Relaxed structures from a DFT study of gaseous HfCl3(NEt2); name: trichloro(diethylamido)hafnium

They can include metastable forms and fragments. An ion may have rearranged or come apart. Learned potentials proposed many of the starting structures.

The neutral form of HfCl3(NEt2) (4 C, 3 Cl, 10 H, 1 Hf and 1 N atoms, singlet), relaxed in ωB97X-D3(BJ):
19
pbc="F F F"
Hf -0.263 2.293 -0.674
Cl -2.256 2.342 -1.922
Cl 1.598 2.708 -2.053
Cl -0.356 3.764 1.141
C -1.11 -1.065 1.727
C 0.019 -0.086 1.418
N -0.054 0.483 0.078
C 0.039 -0.435 -1.061
C 1.373 -1.168 -1.163
H -2.091 -0.59 1.571
H -1.06 -1.964 1.092
H -1.049 -1.398 2.775
H 0.997 -0.58 1.564
H -0.012 0.752 2.131
H -0.106 0.156 -1.994
H -0.807 -1.144 -1.056
H 1.523 -1.843 -0.307
H 2.206 -0.449 -1.19
H 1.408 -1.777 -2.079

The cation of HfCl3(NEt2) (4 C, 3 Cl, 10 H, 1 Hf and 1 N atoms, charge +1, doublet), relaxed in ωB97X-D3(BJ):
19
pbc="F F F"
Hf 0.403 0.044 2.087
Cl 2.479 -0.925 2.014
Cl 0.553 2.249 2.679
Cl -1.149 -1.039 3.381
C -0.195 -2.312 -0.075
C -0.746 -1.041 -0.699
N -0.397 0.154 0.035
C -0.555 1.418 -0.66
C 0.822 1.885 -1.166
H -0.567 -3.19 -0.622
H -0.532 -2.44 0.969
H 0.904 -2.34 -0.115
H -1.857 -1.055 -0.738
H -0.421 -0.913 -1.748
H -0.957 2.158 0.05
H -1.26 1.297 -1.497
H 1.526 2.049 -0.336
H 0.693 2.842 -1.692
H 1.255 1.156 -1.867

The anion of HfCl3(NEt2) (4 C, 3 Cl, 10 H, 1 Hf and 1 N atoms, charge -1, doublet), relaxed in ωB97X-D3(BJ):
19
pbc="F F F"
Hf -0.381 2.101 0.166
Cl -1.581 3.67 -1.262
Cl 1.864 3.005 -0.229
Cl -2.132 1.811 1.865
C 0.155 -1.231 2.063
C 0.819 -0.167 1.186
N 0.116 0.135 -0.044
C 0.124 -0.898 -1.043
C -0.49 -0.406 -2.349
H -0.879 -0.93 2.291
H 0.13 -2.207 1.552
H 0.703 -1.361 3.012
H 1.879 -0.434 0.984
H 0.885 0.773 1.791
H -0.432 -1.799 -0.704
H 1.167 -1.239 -1.234
H 0.071 0.457 -2.741
H -1.53 -0.079 -2.19
H -0.487 -1.203 -3.113
